Relaxed structures from a DFT study of the coincidence interface of Rh(111) with Ti(0001)

They can include metastable forms and reference structures, such as a clean host or a free molecule. Learned potentials proposed many of the starting structures, and made any amorphous part.

A periodic cell (Rh95Ti52), relaxed in r2SCAN with the first 29 atoms held:
147
Lattice="10.749 0 0 -5.3745 9.3089 0 -5.3745 3.103 22.1486" pbc="T T T"
Rh 3.117 1.351 1.035
Rh 5.781 1.453 1.006
Rh 8.514 1.535 1.031
Rh -0.902 3.784 1.027
Rh 1.729 3.809 1.027
Rh 4.343 3.779 1.031
Rh 7.025 3.81 1.035
Rh 0.392 6.074 1.027
Rh -0.889 8.353 1.031
Rh 1.826 8.505 1.035
Rh 0.505 1.465 1.072
Rh -2.32 6.015 1.072
Rh 3.034 6.187 1.072
Rh 5.678 6.133 1.158
Rh -3.596 8.332 1.158
Rh 4.512 8.51 1.158
Ti -0.864 3.446 21.12
Ti 2.002 4.011 21.12
Ti -5.899 4.748 21.131
Ti 0.081 6.21 21.12
Ti -4.968 7.659 21.067
Ti -1.982 8.308 21.131
Ti 0.977 9.065 21.139
Ti -7.023 9.92 21.131
Ti -1.348 11.116 21.139
Ti -9.159 12.104 21.139
Ti -2.892 5.594 21.152
Ti 2.955 6.893 21.152
Ti -4.218 10.489 21.152
Rh 1.776 0.649 3.349
Rh 4.45 0.661 3.332
Rh 7.132 0.696 3.332
Rh 0.42 3.003 3.321
Rh 3.093 2.98 3.319
Rh 5.761 3.001 3.332
Rh 8.448 3.017 3.319
Rh -0.945 5.32 3.321
Rh 1.744 5.344 3.321
Rh 7.088 5.323 3.349
Rh 0.427 7.67 3.319
Rh 3.105 7.694 3.349
Rh -0.93 0.716 3.351
Rh 4.4 5.318 3.351
Rh -2.251 7.633 3.351
Rh -4.968 7.659 3.392
Rh -0.937 2.244 5.521
Rh 1.751 2.223 5.525
Rh 4.432 2.219 5.513
Rh 7.119 2.238 5.513
Rh 3.08 4.549 5.521
Rh -2.286 4.557 5.525
Rh 0.406 4.556 5.523
Rh 5.764 4.554 5.528
Rh -3.626 6.878 5.541
Rh -0.924 6.875 5.521
Rh 1.754 6.886 5.525
Rh 4.434 6.887 5.541
Rh -4.963 9.211 5.541
Rh -2.271 9.197 5.528
Rh 0.417 9.21 5.513
Rh 3.1 9.226 5.528
Rh 0.42 1.448 7.707
Rh 8.471 1.447 7.702
Rh 3.106 1.456 7.705
Rh 5.781 1.453 7.703
Rh -0.932 3.772 7.714
Rh 1.754 3.789 7.714
Rh 4.44 3.785 7.702
Rh 7.121 3.768 7.705
Rh -2.292 6.098 7.707
Rh 0.397 6.106 7.714
Rh 3.091 6.121 7.707
Rh 5.779 6.124 7.74
Rh -3.637 8.424 7.74
Rh -0.943 8.434 7.702
Rh 1.741 8.443 7.705
Rh 4.453 8.428 7.74
Rh -2.256 2.987 9.909
Rh 0.431 3.014 9.912
Rh 3.096 3.034 9.909
Rh 5.769 3.006 9.901
Rh -3.618 5.286 9.869
Rh -0.941 5.305 9.912
Rh 1.729 5.348 9.912
Rh 4.412 5.352 9.857
Rh -2.286 7.627 9.857
Rh 0.379 7.646 9.909
Rh 3.051 7.676 9.869
Rh -6.282 9.997 9.857
Rh -3.588 10.015 9.869
Rh -0.933 9.974 9.901
Rh 1.758 9.995 9.901
Rh -3.727 6.869 11.926
Rh 4.477 6.979 11.926
Rh -4.905 9.128 11.926
Rh 5.704 4.569 12.14
Rh -2.254 9.137 12.14
Rh 3.144 9.27 12.14
Rh -0.842 2.196 12.192
Rh 1.838 2.224 12.216
Rh 4.459 2.209 12.197
Rh 7.096 2.219 12.197
Rh -2.328 4.481 12.216
Rh 0.406 4.556 12.22
Rh 3.074 4.655 12.192
Rh -1.013 6.817 12.192
Rh 1.709 6.961 12.216
Rh 0.412 9.239 12.197
Ti 4.532 6.325 14.139
Ti -3.189 7.244 14.139
Ti -5.498 9.407 14.139
Ti -2.135 2.227 14.228
Ti 3.694 3.52 14.228
Ti -4.068 4.345 14.249
Ti -0.34 7.921 14.228
Ti 2.461 8.536 14.249
Ti -2.548 10.095 14.249
Ti 0.74 2.91 14.261
Ti -1.185 5.09 14.261
Ti 1.665 5.667 14.261
Ti 0.406 10.762 14.295
Ti -4.968 7.659 16.4
Ti -0.865 3.376 16.52
Ti 2.064 4.045 16.52
Ti 4.929 4.771 16.515
Ti -2.913 5.546 16.489
Ti 0.02 6.247 16.52
Ti 2.924 6.935 16.489
Ti -2.041 8.365 16.515
Ti -7.043 9.84 16.515
Ti -4.166 10.495 16.489
Ti -3.74 2.664 16.553
Ti 0.842 9.092 16.553
Ti -1.257 11.219 16.553
Ti -4.127 4.368 18.83
Ti -6.19 6.451 18.804
Ti -3.311 7.204 18.804
Ti 2.51 8.575 18.83
Ti -5.403 9.321 18.804
Ti -2.539 10.033 18.83
Ti 0.795 2.858 18.861
Ti 3.728 3.575 18.864
Ti -1.258 5.068 18.861
Ti 1.682 5.741 18.861
Ti -0.405 7.923 18.864
Ti 0.406 10.762 18.897
Ti -7.478 11.478 18.864

A periodic cell (Rh95Ti52), relaxed in r2SCAN with the first 29 atoms held:
147
Lattice="10.749 0 0 -5.3745 9.3089 0 -5.3745 3.103 22.1486" pbc="T T T"
Rh 3.116 1.351 1.035
Rh 5.78 1.453 1.006
Rh 8.514 1.535 1.031
Rh -0.902 3.784 1.027
Rh 1.728 3.809 1.027
Rh 4.342 3.779 1.031
Rh 7.024 3.811 1.035
Rh 0.391 6.074 1.027
Rh -0.89 8.353 1.031
Rh 1.826 8.506 1.035
Rh 0.505 1.465 1.072
Rh -2.321 6.015 1.072
Rh 3.033 6.187 1.072
Rh 5.677 6.134 1.158
Rh -3.596 8.332 1.158
Rh 4.511 8.511 1.158
Ti -0.864 3.446 21.12
Ti 2.001 4.011 21.12
Ti -5.9 4.749 21.131
Ti 0.08 6.21 21.12
Ti -4.969 7.659 21.067
Ti -1.983 8.308 21.131
Ti 0.976 9.065 21.139
Ti -7.024 9.92 21.131
Ti -1.349 11.116 21.139
Ti -9.159 12.104 21.139
Ti -2.893 5.594 21.152
Ti 2.954 6.893 21.152
Ti -4.219 10.489 21.152
Rh 1.783 0.655 3.346
Rh 4.46 0.669 3.322
Rh 7.128 0.705 3.321
Rh 0.424 3.008 3.319
Rh 3.098 2.984 3.32
Rh 5.763 2.998 3.322
Rh 8.449 3.021 3.318
Rh -0.942 5.324 3.324
Rh 1.746 5.347 3.319
Rh 7.09 5.323 3.347
Rh -2.246 7.638 3.349
Rh 0.429 7.677 3.318
Rh -0.929 0.725 3.36
Rh 4.403 5.319 3.351
Rh -4.962 7.659 3.395
Rh 3.1 7.697 3.359
Rh 1.756 2.234 5.523
Rh 4.438 2.227 5.517
Rh 7.127 2.245 5.517
Rh -0.93 2.256 5.523
Rh -2.274 4.564 5.524
Rh 0.407 4.565 5.525
Rh 3.081 4.554 5.522
Rh 5.772 4.554 5.525
Rh -3.614 6.878 5.532
Rh -0.919 6.877 5.52
Rh 1.754 6.892 5.523
Rh 4.432 6.889 5.535
Rh -4.957 9.226 5.532
Rh -2.261 9.205 5.524
Rh 0.421 9.216 5.517
Rh 3.1 9.237 5.524
Rh 0.423 1.473 7.702
Rh 3.114 1.468 7.706
Rh 5.79 1.461 7.705
Rh 8.485 1.467 7.705
Rh 1.747 3.803 7.719
Rh 4.443 3.793 7.705
Rh 7.144 3.779 7.714
Rh -2.256 6.091 7.729
Rh 0.386 6.105 7.739
Rh 3.081 6.126 7.703
Rh 5.787 6.111 7.692
Rh -3.609 8.437 7.691
Rh -0.931 8.427 7.707
Rh 1.745 8.445 7.704
Rh 4.439 8.452 7.697
Rh -0.928 3.81 7.753
Rh -4.957 7.665 9.837
Rh -2.248 3.021 9.905
Rh 0.428 3.035 9.898
Rh 3.099 3.039 9.907
Rh 5.779 3.015 9.906
Rh -3.609 5.302 9.863
Rh 1.72 5.346 9.9
Rh 4.413 5.366 9.877
Rh -2.275 7.626 9.859
Rh 0.387 7.642 9.89
Rh 3.069 7.688 9.875
Rh -6.265 10.01 9.876
Rh -3.583 10.013 9.872
Rh -0.924 9.983 9.903
Rh 1.769 10.005 9.901
Rh -3.665 6.813 12.036
Rh -0.984 6.769 12.09
Rh 4.423 6.993 12.077
Rh -2.194 9.122 12.144
Rh -4.844 9.19 12.07
Rh 3.143 9.305 12.145
Rh -0.834 2.212 12.179
Rh 1.863 2.224 12.188
Rh 4.475 2.208 12.189
Rh 7.101 2.23 12.201
Rh -2.323 4.492 12.168
Rh 0.398 4.557 12.194
Rh 5.688 4.558 12.15
Rh 3.077 4.657 12.189
Rh 1.7 6.955 12.172
Rh 0.443 9.255 12.183
Ti -0.385 7.892 14.141
Ti -2.144 2.181 14.219
Ti 0.731 2.892 14.231
Ti 3.7 3.5 14.215
Ti -4.042 4.314 14.223
Ti -1.202 5.073 14.221
Ti 1.668 5.651 14.24
Ti 4.578 6.294 14.24
Ti -3.26 7.281 14.226
Ti 2.445 8.48 14.231
Ti -5.554 9.325 14.229
Ti -2.6 10.093 14.228
Ti 0.388 10.72 14.299
Ti -3.747 2.649 16.547
Ti -0.869 3.359 16.498
Ti 2.061 4.035 16.5
Ti 4.941 4.725 16.529
Ti -2.921 5.515 16.492
Ti -0.001 6.235 16.481
Ti 2.91 6.918 16.502
Ti -4.978 7.652 16.48
Ti -2.023 8.37 16.511
Ti 0.826 9.047 16.536
Ti -7.089 9.823 16.531
Ti -4.178 10.487 16.494
Ti -1.281 11.205 16.551
Ti -4.13 4.362 18.832
Ti -6.203 6.43 18.815
Ti -3.294 7.194 18.81
Ti 2.505 8.569 18.835
Ti -5.415 9.331 18.816
Ti -2.547 10.018 18.83
Ti 0.795 2.857 18.858
Ti 3.721 3.566 18.864
Ti -1.256 5.058 18.856
Ti 1.669 5.733 18.857
Ti -0.404 7.914 18.857
Ti 0.405 10.751 18.889
Ti -7.482 11.481 18.863

A periodic cell (Rh95Ti52), relaxed in r2SCAN with the first 29 atoms held:
147
Lattice="10.749 0 0 -5.3745 9.3089 0 -5.3745 3.103 22.1486" pbc="T T T"
Rh 3.116 1.351 1.035
Rh 5.78 1.453 1.006
Rh 8.514 1.535 1.031
Rh -0.902 3.784 1.027
Rh 1.728 3.809 1.027
Rh 4.342 3.779 1.031
Rh 7.024 3.811 1.035
Rh 0.391 6.074 1.027
Rh -0.89 8.353 1.031
Rh 1.826 8.506 1.035
Rh 0.505 1.465 1.072
Rh -2.321 6.015 1.072
Rh 3.033 6.187 1.072
Rh 5.677 6.134 1.158
Rh -3.596 8.332 1.158
Rh 4.511 8.511 1.158
Ti -0.864 3.446 21.12
Ti 2.001 4.011 21.12
Ti -5.9 4.749 21.131
Ti 0.08 6.21 21.12
Ti -4.969 7.659 21.067
Ti -1.983 8.308 21.131
Ti 0.976 9.065 21.139
Ti -7.024 9.92 21.131
Ti -1.349 11.116 21.139
Ti -9.159 12.104 21.139
Ti -2.893 5.594 21.152
Ti 2.954 6.893 21.152
Ti -4.219 10.489 21.152
Rh 4.454 0.664 3.322
Rh 7.12 0.701 3.322
Rh 0.415 3.009 3.331
Rh 3.092 2.98 3.318
Rh 5.756 2.995 3.321
Rh 8.44 3.016 3.319
Rh -0.95 5.321 3.32
Rh 1.74 5.346 3.318
Rh 4.396 5.318 3.35
Rh 7.083 5.321 3.347
Rh -2.254 7.633 3.349
Rh 0.423 7.672 3.324
Rh 3.098 7.697 3.346
Rh 1.778 0.647 3.359
Rh -0.94 0.713 3.362
Rh 5.776 7.658 3.385
Rh -0.943 2.247 5.521
Rh 1.748 2.225 5.522
Rh 4.428 2.22 5.516
Rh 7.112 2.237 5.517
Rh 5.759 4.55 5.523
Rh -2.291 4.559 5.524
Rh 0.4 4.56 5.521
Rh 3.072 4.551 5.52
Rh -3.625 6.874 5.534
Rh -0.925 6.877 5.523
Rh 1.742 6.889 5.524
Rh 4.419 6.885 5.534
Rh -4.968 9.216 5.534
Rh -2.27 9.197 5.528
Rh 0.409 9.207 5.521
Rh 3.086 9.228 5.524
Rh 5.771 1.44 7.711
Rh 0.415 1.461 7.703
Rh 3.101 1.455 7.704
Rh 8.463 1.451 7.701
Rh -0.936 3.779 7.708
Rh 1.741 3.793 7.705
Rh 4.425 3.784 7.704
Rh 7.116 3.765 7.707
Rh -2.277 6.099 7.712
Rh 0.389 6.132 7.742
Rh 3.058 6.125 7.711
Rh 5.767 6.102 7.696
Rh -3.617 8.434 7.697
Rh -0.926 8.42 7.742
Rh 1.713 8.435 7.731
Rh 4.418 8.445 7.695
Rh -4.983 7.659 9.842
Rh -2.269 2.999 9.903
Rh 0.416 3.02 9.896
Rh 3.078 3.03 9.902
Rh 5.753 3.006 9.904
Rh -3.64 5.296 9.879
Rh -0.946 5.325 9.897
Rh 1.712 5.36 9.891
Rh 4.394 5.363 9.881
Rh -2.293 7.617 9.877
Rh 3.034 7.684 9.868
Rh -6.289 9.999 9.871
Rh -3.592 9.994 9.868
Rh -0.931 9.96 9.9
Rh 1.747 10 9.891
Rh -4.887 9.186 12.049
Rh -3.732 6.805 12.078
Rh 1.619 6.974 12.125
Rh 4.367 6.988 12.084
Rh -2.233 9.124 12.14
Rh 3.095 9.297 12.123
Rh -0.857 2.198 12.181
Rh 1.828 2.224 12.182
Rh 4.439 2.208 12.183
Rh 7.074 2.231 12.191
Rh -2.349 4.475 12.19
Rh 5.666 4.544 12.151
Rh 0.386 4.564 12.186
Rh 3.055 4.652 12.178
Rh -1.027 6.81 12.169
Rh 0.4 9.238 12.165
Ti -2.135 2.206 14.218
Ti 0.738 2.906 14.239
Ti 3.718 3.518 14.212
Ti -4.03 4.349 14.241
Ti -1.179 5.094 14.234
Ti 1.705 5.683 14.194
Ti 4.633 6.317 14.234
Ti -3.197 7.295 14.227
Ti -0.335 7.921 14.19
Ti 2.48 8.489 14.226
Ti -5.527 9.348 14.225
Ti -2.571 10.111 14.235
Ti 0.414 10.736 14.265
Ti -3.734 2.658 16.547
Ti -0.859 3.368 16.503
Ti 2.075 4.057 16.493
Ti 4.955 4.741 16.536
Ti -2.896 5.535 16.498
Ti 0.036 6.243 16.484
Ti 2.928 6.927 16.49
Ti -4.951 7.661 16.475
Ti -2.009 8.385 16.527
Ti 0.854 9.083 16.536
Ti -7.061 9.836 16.528
Ti -4.152 10.503 16.497
Ti -1.252 11.215 16.543
Ti -4.12 4.365 18.835
Ti -6.196 6.438 18.813
Ti -3.29 7.198 18.814
Ti 2.516 8.573 18.831
Ti -5.403 9.336 18.814
Ti -2.535 10.028 18.833
Ti 0.802 2.862 18.859
Ti 3.725 3.568 18.862
Ti -1.246 5.064 18.858
Ti 1.681 5.737 18.855
Ti -0.392 7.916 18.86
Ti 0.409 10.758 18.888
Ti -7.477 11.482 18.864

A slab (Rh96Ti52), relaxed in r2SCAN with the first 29 atoms held:
148
Lattice="10.749 0 0 -5.3745 9.3089 0 0 0 33.1455" pbc="T T F"
Ti 5.78 7.659 13.347
Ti 9.1 0.611 13.41
Ti 1.156 1.18 13.431
Ti 4.026 1.807 13.419
Ti 6.964 2.796 13.419
Ti -0.864 3.447 13.399
Ti 2.002 4.011 13.399
Ti 4.85 4.749 13.41
Ti -2.893 5.594 13.431
Ti 0.08 6.211 13.399
Ti 2.954 6.893 13.431
Ti -1.983 8.308 13.41
Ti 0.976 9.065 13.419
Rh 0.406 4.556 15.434
Rh -0.889 2.148 15.459
Rh 1.826 2.3 15.464
Rh -2.258 4.454 15.464
Rh 3.139 4.639 15.459
Rh 5.879 4.568 15.5
Rh -3.647 6.912 15.455
Rh -1.032 6.882 15.459
Rh 1.65 6.914 15.464
Rh 4.472 6.887 15.455
Rh 3.054 9.119 15.5
Rh -4.983 9.177 15.455
Rh -2.342 9.29 15.5
Rh 7.153 2.126 15.586
Rh 4.511 2.305 15.586
Rh 0.303 9.237 15.586
Ti 10.732 0.011 6.62
Ti 2.89 0.736 6.605
Ti 5.78 1.453 6.646
Ti 8.658 2.183 6.645
Ti 0.812 2.896 6.638
Ti 3.709 3.58 6.645
Ti 6.605 4.315 6.605
Ti -1.235 5.034 6.638
Ti 1.641 5.738 6.638
Ti 4.553 6.462 6.62
Ti -3.319 7.194 6.62
Ti -0.401 7.904 6.645
Ti 2.472 8.617 6.605
Ti 1.243 1.203 8.743
Ti -2.916 5.507 8.743
Ti 2.891 6.957 8.743
Ti 9.084 0.502 8.752
Ti 4.118 1.899 8.776
Ti 6.998 2.669 8.776
Ti -0.839 3.36 8.776
Ti 2.064 4.076 8.776
Ti 4.952 4.79 8.752
Ti -0.008 6.232 8.776
Ti 5.78 7.659 8.757
Ti -2.07 8.376 8.752
Ti 0.85 9.099 8.776
Ti 10.714 0.04 11.114
Ti 2.831 0.717 11.128
Ti 6.618 4.375 11.128
Ti 4.537 6.433 11.114
Ti -3.285 7.195 11.114
Ti 2.517 8.576 11.128
Ti 5.78 1.453 11.177
Ti 8.636 2.173 11.15
Ti 0.801 2.862 11.153
Ti 3.729 3.567 11.15
Ti -1.259 5.061 11.153
Ti 1.676 5.745 11.153
Ti -0.399 7.929 11.15
Rh 0.429 1.466 17.746
Rh -2.281 6.081 17.746
Rh 3.07 6.121 17.746
Rh 5.793 6.106 17.746
Rh -3.63 8.446 17.746
Rh 4.429 8.424 17.746
Rh 8.498 1.428 17.777
Rh 3.103 1.491 17.774
Rh 5.78 1.453 17.811
Rh -0.918 3.766 17.752
Rh 1.752 3.805 17.752
Rh 4.443 3.819 17.777
Rh 7.152 3.753 17.774
Rh 0.383 6.097 17.752
Rh -0.974 8.42 17.777
Rh 1.711 8.424 17.774
Rh 1.755 0.681 19.944
Rh 9.825 0.668 19.943
Rh 0.415 3.003 19.942
Rh -0.944 5.324 19.942
Rh 1.746 5.341 19.942
Rh 4.438 5.348 19.943
Rh 7.124 5.325 19.944
Rh -2.296 7.652 19.943
Rh 3.087 7.662 19.944
Rh 5.78 7.659 19.94
Rh 4.43 0.679 19.961
Rh 7.125 0.671 19.961
Rh 3.099 3.021 19.95
Rh 5.785 3.009 19.961
Rh 8.479 2.991 19.95
Rh 0.388 7.656 19.95
Rh -0.934 2.229 22.144
Rh 1.749 2.23 22.144
Rh 4.435 2.231 22.15
Rh 7.127 2.229 22.15
Rh -2.281 4.556 22.144
Rh 0.406 4.556 22.14
Rh 3.091 4.559 22.144
Rh 5.78 4.561 22.148
Rh -3.626 6.883 22.146
Rh -0.939 6.88 22.144
Rh 1.749 6.883 22.144
Rh 4.437 6.884 22.146
Rh -4.968 9.209 22.146
Rh -2.286 9.208 22.148
Rh 0.404 9.208 22.15
Rh 3.098 9.208 22.148
Rh 0.407 1.452 24.327
Rh 3.093 1.453 24.326
Rh 5.78 1.453 24.325
Rh 8.469 1.452 24.325
Rh -0.937 3.779 24.325
Rh 1.75 3.781 24.325
Rh 4.436 3.782 24.325
Rh 7.124 3.781 24.326
Rh -2.283 6.107 24.327
Rh 0.405 6.107 24.325
Rh 3.093 6.109 24.327
Rh 5.78 6.108 24.329
Rh -3.626 8.434 24.329
Rh -0.939 8.433 24.325
Rh 1.75 8.434 24.326
Rh 4.438 8.435 24.329
Rh 1.751 0.676 26.482
Rh 4.437 0.676 26.48
Rh 7.124 0.678 26.48
Rh 9.813 0.679 26.482
Rh 0.407 3.005 26.479
Rh 3.093 3.005 26.48
Rh 5.779 3.004 26.48
Rh 8.468 3.004 26.48
Rh -0.938 5.33 26.479
Rh 1.748 5.333 26.479
Rh 4.434 5.332 26.482
Rh 7.122 5.33 26.482
Rh -2.281 7.656 26.482
Rh 0.406 7.659 26.48
Rh 3.093 7.661 26.482
Rh 5.78 7.659 26.484

A slab (Rh96Ti52, net moment 18.1 μB), relaxed in r2SCAN with the first 29 atoms held:
148
Lattice="10.749 0 0 -5.3745 9.3089 0 0 0 33.1455" pbc="T T F"
Ti 5.78 7.66 13.347
Ti 9.099 0.612 13.41
Ti 1.155 1.181 13.431
Ti 4.025 1.808 13.419
Ti 6.964 2.796 13.419
Ti -0.865 3.447 13.399
Ti 2.001 4.011 13.399
Ti 4.849 4.749 13.41
Ti -2.893 5.595 13.431
Ti 0.08 6.211 13.399
Ti 2.954 6.894 13.431
Ti -1.983 8.309 13.41
Ti 0.976 9.066 13.419
Rh 0.405 4.557 15.434
Rh -0.89 2.148 15.459
Rh 1.825 2.3 15.464
Rh -2.259 4.455 15.464
Rh 3.139 4.639 15.459
Rh 5.879 4.569 15.5
Rh -3.647 6.913 15.455
Rh -1.033 6.882 15.459
Rh 1.649 6.914 15.464
Rh 4.472 6.888 15.455
Rh 3.054 9.119 15.5
Rh -4.983 9.178 15.455
Rh -2.342 9.291 15.5
Rh 7.152 2.127 15.586
Rh 4.51 2.305 15.586
Rh 0.302 9.237 15.586
Ti 10.732 0.023 6.569
Ti 2.889 0.735 6.565
Ti 5.78 1.454 6.593
Ti 8.661 2.18 6.591
Ti 0.811 2.887 6.59
Ti 3.71 3.585 6.591
Ti 6.603 4.316 6.565
Ti -1.243 5.04 6.59
Ti 1.648 5.743 6.59
Ti 4.543 6.458 6.569
Ti -3.31 7.189 6.569
Ti -0.406 7.904 6.591
Ti 2.473 8.618 6.565
Ti 9.087 0.504 8.742
Ti 1.242 1.202 8.737
Ti 4.949 4.792 8.742
Ti -2.918 5.509 8.737
Ti 2.892 6.958 8.737
Ti 5.78 7.66 8.733
Ti -2.071 8.373 8.742
Ti 4.121 1.907 8.762
Ti 7.003 2.664 8.762
Ti -0.84 3.362 8.76
Ti 2.063 4.075 8.76
Ti -0.007 6.233 8.76
Ti 0.842 9.099 8.762
Ti 10.715 0.035 11.116
Ti 2.834 0.719 11.13
Ti 6.617 4.372 11.13
Ti 4.541 6.437 11.116
Ti -3.291 7.198 11.116
Ti 2.514 8.579 11.13
Ti 5.78 1.454 11.18
Ti 8.639 2.176 11.153
Ti 0.798 2.864 11.156
Ti 3.725 3.568 11.153
Ti -1.257 5.062 11.156
Ti 1.674 5.743 11.156
Ti -0.398 7.926 11.153
Rh 0.428 1.467 17.746
Rh -2.282 6.082 17.746
Rh 3.07 6.121 17.746
Rh 5.793 6.107 17.746
Rh -3.631 8.447 17.746
Rh 4.429 8.425 17.746
Rh 8.498 1.429 17.777
Rh 3.102 1.492 17.773
Rh 5.78 1.454 17.811
Rh -0.918 3.766 17.752
Rh 1.752 3.806 17.752
Rh 4.442 3.82 17.777
Rh 7.152 3.753 17.773
Rh 0.383 6.098 17.752
Rh -0.975 8.421 17.777
Rh 1.711 8.424 17.773
Rh 1.755 0.681 19.944
Rh 9.824 0.669 19.943
Rh 0.415 3.004 19.942
Rh -0.944 5.325 19.942
Rh 1.745 5.341 19.942
Rh 4.437 5.348 19.943
Rh 7.123 5.326 19.944
Rh -2.296 7.653 19.943
Rh 3.087 7.663 19.944
Rh 5.78 7.66 19.94
Rh 4.43 0.68 19.961
Rh 7.125 0.671 19.961
Rh 3.099 3.022 19.95
Rh 5.785 3.01 19.961
Rh 8.478 2.991 19.95
Rh 0.388 7.657 19.95
Rh -0.935 2.23 22.144
Rh 1.749 2.23 22.144
Rh 4.435 2.232 22.149
Rh 7.126 2.229 22.149
Rh -2.281 4.556 22.144
Rh 0.405 4.557 22.14
Rh 3.09 4.56 22.144
Rh 5.78 4.562 22.147
Rh -3.627 6.884 22.146
Rh -0.94 6.88 22.144
Rh 1.748 6.883 22.144
Rh 4.437 6.885 22.146
Rh -4.969 9.21 22.146
Rh -2.286 9.208 22.147
Rh 0.404 9.208 22.149
Rh 3.097 9.208 22.147
Rh 0.407 1.453 24.327
Rh 3.092 1.453 24.327
Rh 5.78 1.454 24.326
Rh 8.469 1.453 24.326
Rh -0.938 3.78 24.326
Rh 1.749 3.782 24.326
Rh 4.436 3.783 24.326
Rh 7.123 3.781 24.327
Rh -2.284 6.107 24.327
Rh 0.405 6.108 24.326
Rh 3.093 6.11 24.327
Rh 5.779 6.109 24.33
Rh -3.626 8.434 24.33
Rh -0.94 8.434 24.326
Rh 1.75 8.435 24.327
Rh 4.437 8.435 24.33
Rh 1.751 0.677 26.484
Rh 4.437 0.677 26.481
Rh 7.124 0.679 26.481
Rh 9.813 0.68 26.483
Rh 0.407 3.006 26.48
Rh 3.093 3.005 26.481
Rh 5.779 3.005 26.481
Rh 8.467 3.005 26.481
Rh -0.938 5.331 26.48
Rh 1.748 5.333 26.48
Rh 4.434 5.333 26.483
Rh 7.122 5.331 26.484
Rh -2.281 7.657 26.483
Rh 0.405 7.659 26.481
Rh 3.092 7.662 26.484
Rh 5.78 7.66 26.485

A slab (Rh96Ti52), relaxed in r2SCAN with the first 29 atoms held:
148
Lattice="10.749 0 0 -5.3745 9.3089 0 0 0 32.9871" pbc="T T F"
Ti 5.78 7.659 15.5
Ti 9.1 0.611 15.564
Ti 1.156 1.18 15.585
Ti 4.025 1.807 15.572
Ti 6.964 2.795 15.572
Ti -0.864 3.446 15.553
Ti 2.001 4.011 15.553
Ti 4.849 4.749 15.564
Ti -2.893 5.594 15.585
Ti 0.08 6.21 15.553
Ti 2.954 6.893 15.585
Ti -1.983 8.308 15.564
Ti 0.976 9.065 15.572
Rh -0.89 2.147 17.613
Rh 1.826 2.3 17.617
Rh -2.258 4.454 17.617
Rh 0.406 4.556 17.587
Rh 3.139 4.638 17.613
Rh -3.647 6.912 17.609
Rh -1.033 6.882 17.613
Rh 1.65 6.914 17.617
Rh 4.472 6.887 17.609
Rh -4.983 9.177 17.609
Rh 7.153 2.126 17.739
Rh 4.511 2.305 17.739
Rh 5.879 4.568 17.653
Rh 3.054 9.118 17.653
Rh 0.303 9.237 17.739
Rh -2.342 9.29 17.653
Rh 0.006 0.022 5.972
Rh 8.093 0.167 6.603
Rh 1.463 2.253 6.61
Rh -1.172 2.363 6.578
Rh 6.583 6.948 6.594
Rh 3.938 7.139 6.564
Rh -2.752 9.175 6.569
Rh 4.078 2.296 6.719
Rh 6.744 2.405 6.72
Rh 5.316 4.659 6.712
Rh 5.337 0.016 6.779
Rh -2.658 4.637 6.774
Rh 0.09 4.671 6.795
Rh 2.714 4.714 6.776
Rh -1.381 6.927 6.788
Rh 1.307 7.072 6.79
Ti 0 0.016 8.166
Ti 2.911 0.829 8.599
Ti 8.592 2.131 8.609
Ti 4.626 6.4 8.593
Ti -3.209 7.284 8.646
Ti 2.52 8.472 8.65
Ti 5.788 1.433 8.712
Ti 0.686 2.913 8.665
Ti 3.703 3.605 8.708
Ti 6.631 4.32 8.698
Ti -1.269 5.085 8.759
Ti 1.623 5.687 8.76
Ti -0.348 7.893 8.759
Ti 5.743 7.7 10.849
Ti 9.15 0.515 10.864
Ti 1.223 1.151 10.86
Ti 4.141 1.906 10.994
Ti 7.025 2.66 10.995
Ti -0.887 3.364 10.977
Ti 2.039 4.015 10.991
Ti 4.943 4.793 10.98
Ti -2.935 5.562 10.976
Ti 0.002 6.227 11.006
Ti 2.92 6.894 10.961
Ti -2.039 8.412 10.967
Ti 0.893 9.098 10.997
Ti 10.724 0.028 13.208
Ti 2.82 0.74 13.262
Ti 5.771 1.45 13.337
Ti 8.639 2.144 13.291
Ti 0.798 2.845 13.294
Ti 3.732 3.577 13.31
Ti 6.63 4.358 13.287
Ti -1.257 5.058 13.314
Ti 1.684 5.733 13.313
Ti 4.575 6.447 13.255
Ti -3.309 7.208 13.251
Ti -0.392 7.926 13.31
Ti 2.539 8.585 13.26
Rh 8.498 1.427 19.931
Rh 0.43 1.465 19.9
Rh 3.103 1.491 19.929
Rh -0.918 3.765 19.905
Rh 1.752 3.805 19.904
Rh 4.443 3.82 19.931
Rh 7.151 3.752 19.929
Rh -2.283 6.08 19.9
Rh 0.382 6.098 19.905
Rh 3.07 6.122 19.9
Rh 5.792 6.107 19.9
Rh -3.631 8.445 19.9
Rh -0.976 8.421 19.931
Rh 1.711 8.425 19.929
Rh 4.43 8.424 19.9
Rh 5.78 1.453 19.967
Rh 1.756 0.68 22.105
Rh 4.431 0.679 22.122
Rh 7.125 0.672 22.122
Rh 9.823 0.67 22.103
Rh 0.415 3.003 22.101
Rh 3.099 3.02 22.111
Rh 5.784 3.008 22.122
Rh 8.477 2.992 22.111
Rh -0.944 5.324 22.101
Rh 1.746 5.34 22.101
Rh 4.436 5.346 22.103
Rh 7.123 5.324 22.105
Rh -2.294 7.652 22.103
Rh 0.389 7.656 22.111
Rh 3.087 7.663 22.105
Rh 5.78 7.659 22.1
Rh -0.931 2.227 24.276
Rh 1.75 2.229 24.277
Rh 4.434 2.231 24.284
Rh 7.127 2.229 24.284
Rh -2.282 4.555 24.277
Rh 0.405 4.556 24.27
Rh 3.091 4.563 24.277
Rh 5.778 4.561 24.282
Rh -3.629 6.883 24.28
Rh -0.943 6.878 24.277
Rh 1.749 6.884 24.277
Rh 4.438 6.886 24.28
Rh -4.967 9.207 24.28
Rh -2.285 9.205 24.282
Rh 0.404 9.207 24.284
Rh 3.099 9.21 24.282
Rh 0.406 1.453 26.434
Rh 3.091 1.453 26.433
Rh 5.78 1.453 26.433
Rh 8.469 1.454 26.433
Rh -0.938 3.78 26.43
Rh 1.749 3.781 26.43
Rh 4.435 3.781 26.433
Rh 7.124 3.782 26.433
Rh -2.282 6.106 26.434
Rh 0.405 6.107 26.43
Rh 3.092 6.108 26.434
Rh 5.779 6.108 26.439
Rh -3.625 8.433 26.439
Rh -0.938 8.433 26.433
Rh 1.75 8.433 26.433
Rh 4.438 8.435 26.439
